Relaxed structures: Pm-3m ScPt3(100) on F-43m CdS(100)

2 cells of ScPt3(100) on 2 of CdS(100), with [01-1] along [001]; the film is strained by +4.3% and +4.3% in the plane and −4.3% along its normal. The learned potential PET-MAD placed the film on the substrate, for up to three pairs of terminations. DFT then relaxed up to 6 Å on each side of the interface, with the rest of the substrate held and the rest of the film rigid, and the same atoms of each slab alone.

The interface (16 Cd, 18 Pt, 16 S and 6 Sc atoms), relaxed in r2SCAN+rVV10:
56
Lattice="4.1451 4.1451 0 -4.1451 4.1451 0 0 0 48" pbc="T T F"
S 1.972 4.136 6.967
Cd 2.097 2.537 8.725
Cd 2.101 5.748 8.714
S 0.008 2.068 10.128
S 0.016 6.221 10.125
Cd -4.126 4.144 11.602
Cd -0.021 4.146 11.597
S -2.072 4.145 13.055
S 2.072 4.145 13.055
Cd -2.072 2.072 14.52
Cd 2.073 2.073 14.52
S 0 2.072 15.986
S 0 6.218 15.986
Cd 0 0 17.451
Cd 0 4.145 17.451
S -2.072 4.145 18.917
S 2.072 4.145 18.917
Cd -2.072 2.072 20.382
Cd 2.072 2.072 20.382
S 0 2.072 21.848
S 0 6.218 21.848
Cd 0 0 23.313
Cd 0 4.145 23.313
S -2.072 4.145 24.779
S 2.072 4.145 24.779
Cd -2.073 2.106 26.239
Cd -2.072 6.185 26.238
S 0 2.071 27.709
S 0 6.217 27.71
Cd 0.555 4.144 29.133
Cd 3.589 4.144 29.133
S -2.074 4.138 30.299
Sc 2.071 2.177 31.674
Pt -4.075 4.137 31.739
Pt -0.073 4.138 31.74
Sc 2.071 6.098 31.675
Pt 2.071 4.138 33.495
Pt -0.001 2.065 33.587
Pt -2.074 4.138 33.632
Pt -0.001 6.21 33.587
Pt 0.034 4.137 35.467
Pt 4.109 4.137 35.467
Sc -2.074 6.208 35.491
Sc 2.071 6.213 35.491
Pt -0.002 2.064 37.333
Pt -2.074 4.138 37.334
Pt 2.071 4.138 37.334
Pt -0.002 6.209 37.333
Pt -0.002 4.135 39.209
Pt -0.002 8.28 39.209
Sc -2.071 6.211 39.28
Sc 2.074 6.211 39.28
Pt 0 2.063 41.011
Pt -2.073 4.139 41.011
Pt 2.072 4.139 41.011
Pt 0 6.208 41.011

The strained slab of Pm-3m ScPt3(100) alone (18 Pt and 6 Sc atoms), relaxed in r2SCAN+rVV10:
24
Lattice="4.1451 4.1451 0 -4.1451 4.1451 0 0 0 22.4" pbc="T T F"
Pt -0.001 4.137 6.628
Sc -2.074 6.21 6.616
Sc 2.071 6.21 6.616
Pt -0.001 8.282 6.628
Pt -0.001 2.064 8.422
Pt -2.074 4.137 8.422
Pt 2.071 4.137 8.422
Pt -0.001 6.209 8.422
Pt -0.001 4.137 10.318
Sc -2.074 6.21 10.331
Sc 2.071 6.21 10.331
Pt -0.001 8.282 10.318
Pt -0.002 2.064 12.183
Pt -2.074 4.138 12.184
Pt 2.072 4.138 12.184
Pt -0.002 6.209 12.183
Pt -0.002 4.135 14.059
Sc -2.071 6.211 14.13
Sc 2.074 6.211 14.13
Pt -0.002 8.28 14.059
Pt 0 2.063 15.861
Pt -2.073 4.139 15.861
Pt 2.072 4.139 15.861
Pt 0 6.208 15.861

The interface (16 Cd, 18 Pt, 16 S and 6 Sc atoms), relaxed in r2SCAN+rVV10:
56
Lattice="4.1451 4.1451 0 -4.1451 4.1451 0 0 0 48" pbc="T T F"
S 1.972 4.136 7.086
Cd 2.097 2.537 8.845
Cd 2.101 5.748 8.833
S 0.008 2.068 10.248
S 0.016 6.221 10.244
Cd -4.126 4.144 11.721
Cd -0.021 4.146 11.716
S -2.072 4.145 13.174
S 2.072 4.145 13.174
Cd -2.072 2.072 14.64
Cd 2.073 2.073 14.64
S 0 2.072 16.105
S 0 6.218 16.105
Cd 0 0 17.571
Cd 0 4.145 17.571
S -2.072 4.145 19.036
S 2.072 4.145 19.036
Cd -2.072 2.072 20.502
Cd 2.072 2.072 20.502
S 0 2.072 21.967
S 0 6.218 21.967
Cd 0 0 23.433
Cd 0 4.145 23.433
S -2.072 4.145 24.898
S 2.072 4.145 24.898
Cd -2.071 6.216 26.325
Cd -2.071 2.073 26.384
S 0.046 2.078 27.816
S -0.043 6.223 27.816
Cd 0.016 4.157 29.386
Cd 4.131 4.156 29.386
S -2.071 2.11 30.302
Pt -2.071 4.191 31.442
Pt 2.074 4.17 31.441
Pt 0.008 2.106 31.492
Pt -0.004 6.251 31.493
Pt 2.074 2.106 33.301
Sc 0.003 0.032 33.368
Pt -2.071 2.103 33.431
Sc 0 4.176 33.368
Pt 0.009 2.105 35.246
Pt -0.004 6.25 35.246
Pt -2.071 4.189 35.251
Pt 2.074 4.167 35.252
Sc -0.002 0.032 37.115
Pt -2.068 2.106 37.126
Pt 2.077 2.106 37.126
Sc -0.002 4.177 37.115
Pt 0.006 2.106 39.048
Pt -2.071 4.179 39.048
Pt 2.074 4.179 39.048
Pt 0.006 6.251 39.048
Sc 0.003 0.033 40.907
Pt -2.069 2.104 40.869
Pt 2.076 2.104 40.869
Sc 0.003 4.178 40.907

The strained slab of Pm-3m ScPt3(100) alone (18 Pt and 6 Sc atoms), relaxed in r2SCAN+rVV10:
24
Lattice="4.1451 4.1451 0 -4.1451 4.1451 0 0 0 22.4" pbc="T T F"
Pt 0.002 2.104 6.53
Pt -2.071 4.177 6.531
Pt 2.074 4.176 6.531
Pt 0.002 6.249 6.531
Sc 0.002 0.032 8.29
Pt -2.07 2.104 8.341
Pt 2.075 2.104 8.341
Sc 0.001 4.176 8.29
Pt 0.003 2.104 10.216
Pt -2.071 4.177 10.216
Pt 2.074 4.177 10.215
Pt 0.003 6.249 10.215
Sc -0.001 0.031 12.07
Pt -2.068 2.105 12.08
Pt 2.077 2.105 12.08
Sc -0.001 4.176 12.07
Pt 0.007 2.105 14.002
Pt -2.07 4.178 14.002
Pt 2.075 4.178 14.002
Pt 0.007 6.25 14.002
Pt -2.068 2.103 15.824
Pt 2.077 2.103 15.824
Sc 0.003 0.032 15.862
Sc 0.003 4.177 15.862

The interface (16 Cd, 18 Pt, 16 S and 6 Sc atoms), relaxed in r2SCAN+rVV10:
56
Lattice="4.1451 4.1451 0 -4.1451 4.1451 0 0 0 46.08" pbc="T T F"
Cd 0.002 8.282 6.73
S -1.817 4.143 6.931
S 1.823 4.144 6.934
Cd -2.072 2.071 8.424
Cd -2.072 6.214 8.421
S 0.001 2.061 9.906
S 0 6.23 9.906
Cd 0 0 11.356
Cd 0 4.145 11.356
S -2.072 4.145 12.822
S 2.072 4.145 12.822
Cd -2.072 2.072 14.287
Cd 2.073 2.073 14.287
S 0 2.072 15.753
S 0 6.218 15.753
Cd 0 0 17.218
Cd 0 4.145 17.218
S -2.072 4.145 18.684
S 2.072 4.145 18.684
Cd -2.072 2.072 20.149
Cd 2.072 2.072 20.149
S 0 2.072 21.615
S 0 6.218 21.615
Cd 0 0 23.08
Cd 0 4.145 23.08
S -2.054 4.147 24.534
S 2.054 4.147 24.534
Cd -2.071 2.074 25.997
Cd 2.073 2.075 25.998
S 0 1.759 27.419
S 0.001 6.546 27.416
Cd -0.002 4.154 28.159
Sc -0.006 1.934 30.021
Sc -0.008 6.378 30.019
Pt -1.992 4.156 30.129
Pt 1.982 4.155 30.133
Pt -0.005 0.01 31.915
Pt -2.079 2.084 31.912
Pt 2.066 2.083 31.914
Pt -0.007 4.156 31.959
Sc -0.007 2.092 33.824
Pt -2.081 4.156 33.812
Pt 2.068 4.156 33.811
Sc -0.006 6.221 33.825
Pt -0.006 0.012 35.675
Pt -2.08 2.083 35.675
Pt 2.065 2.083 35.675
Pt -0.006 4.157 35.675
Sc -0.004 2.084 37.622
Pt -2.08 4.154 37.551
Pt 2.065 4.154 37.551
Sc -0.004 6.229 37.622
Pt -0.006 0.012 39.352
Pt -2.078 2.081 39.353
Pt 2.067 2.081 39.353
Pt -0.006 4.157 39.352
